Relaxed structures: In0.5Al0.5As/InP on In0.5Al0.5As(001)

Each layer is strained to the substrate's lattice, and an alloy is one quasirandom cell.

A superlattice of the two layers (Al12As24In36P24), relaxed in r2SCAN:
96
Lattice="8.3099 0 0 0 8.3099 0 0 0 35.2686" pbc="T T T"
Al 4.171 4.17 0.67
Al 8.291 4.17 0.665
Al 4.173 8.295 0.677
In 8.287 8.295 0.727
As 2.078 4.157 1.975
As 2.198 0.002 2.107
As 6.229 4.247 2.055
As 6.104 8.22 2.188
In 2.121 2.123 3.618
In 6.195 2.119 3.611
In 2.117 6.191 3.617
Al 6.197 6.193 3.578
As 8.194 6.228 4.998
As 0.001 2.075 5.128
As 4.279 6.115 5.12
As 4.16 2.183 5.25
Al 4.19 4.189 6.642
In 8.269 4.192 6.642
In 4.193 8.268 6.641
In 8.267 8.266 6.641
As 2.184 4.271 8.051
As 6.117 4.158 8.169
As 2.076 8.201 8.169
As 6.23 0 8.287
In 2.117 2.116 9.569
Al 6.198 2.113 9.576
Al 2.113 6.198 9.563
Al 6.2 6.2 9.569
As 0 6.109 10.859
As 8.203 2.193 10.975
As 4.158 6.228 10.985
As 4.27 2.08 11.1
Al 4.188 4.189 12.406
Al 8.275 4.191 12.392
Al 4.19 8.274 12.403
In 8.271 8.271 12.361
As 2.073 4.161 13.686
As 6.234 4.276 13.814
As 2.167 8.309 13.767
As 6.138 8.195 13.895
In 2.094 2.102 15.304
In 6.218 2.1 15.31
In 2.093 6.212 15.316
Al 6.218 6.215 15.346
As 4.249 6.21 16.81
As 8.217 6.231 16.774
As 0.003 2.079 16.857
As 4.153 2.097 16.893
In 4.169 4.177 18.448
In 8.295 4.176 18.402
In 4.169 8.287 18.406
In 8.296 8.288 18.399
P 2.066 4.174 19.881
P 6.244 4.159 19.914
P 2.076 8.29 19.866
P 6.235 8.305 19.898
In 2.074 2.074 21.337
In 6.236 2.073 21.373
In 2.074 6.236 21.376
In 6.237 6.236 21.384
P 0.01 2.076 22.836
P 4.146 2.077 22.831
P 4.153 6.233 22.848
P 0.003 6.234 22.854
In 0.003 0.005 24.319
In 4.152 0.004 24.316
In 0.003 4.151 24.319
In 4.153 4.151 24.317
P 2.077 0.001 25.792
P 6.233 0.002 25.789
P 2.078 4.154 25.797
P 6.233 4.153 25.794
In 2.075 2.074 27.268
In 6.235 2.074 27.269
In 2.075 6.236 27.268
In 6.235 6.236 27.269
P 0.001 2.074 28.748
P 4.154 2.066 28.735
P 4.153 6.243 28.74
P 0.002 6.236 28.753
In 0.004 0.003 30.234
In 4.151 0.003 30.231
In 0.004 4.152 30.223
In 4.15 4.152 30.188
P 2.079 0.011 31.722
P 6.231 0.003 31.706
P 2.095 4.145 31.684
P 6.214 4.152 31.666
In 2.097 2.095 33.202
In 6.215 2.095 33.162
In 2.096 6.216 33.16
In 6.214 6.215 33.152
P 8.291 2.171 34.639
P 8.306 6.138 34.603
P 4.177 2.076 34.714
P 4.158 6.234 34.679
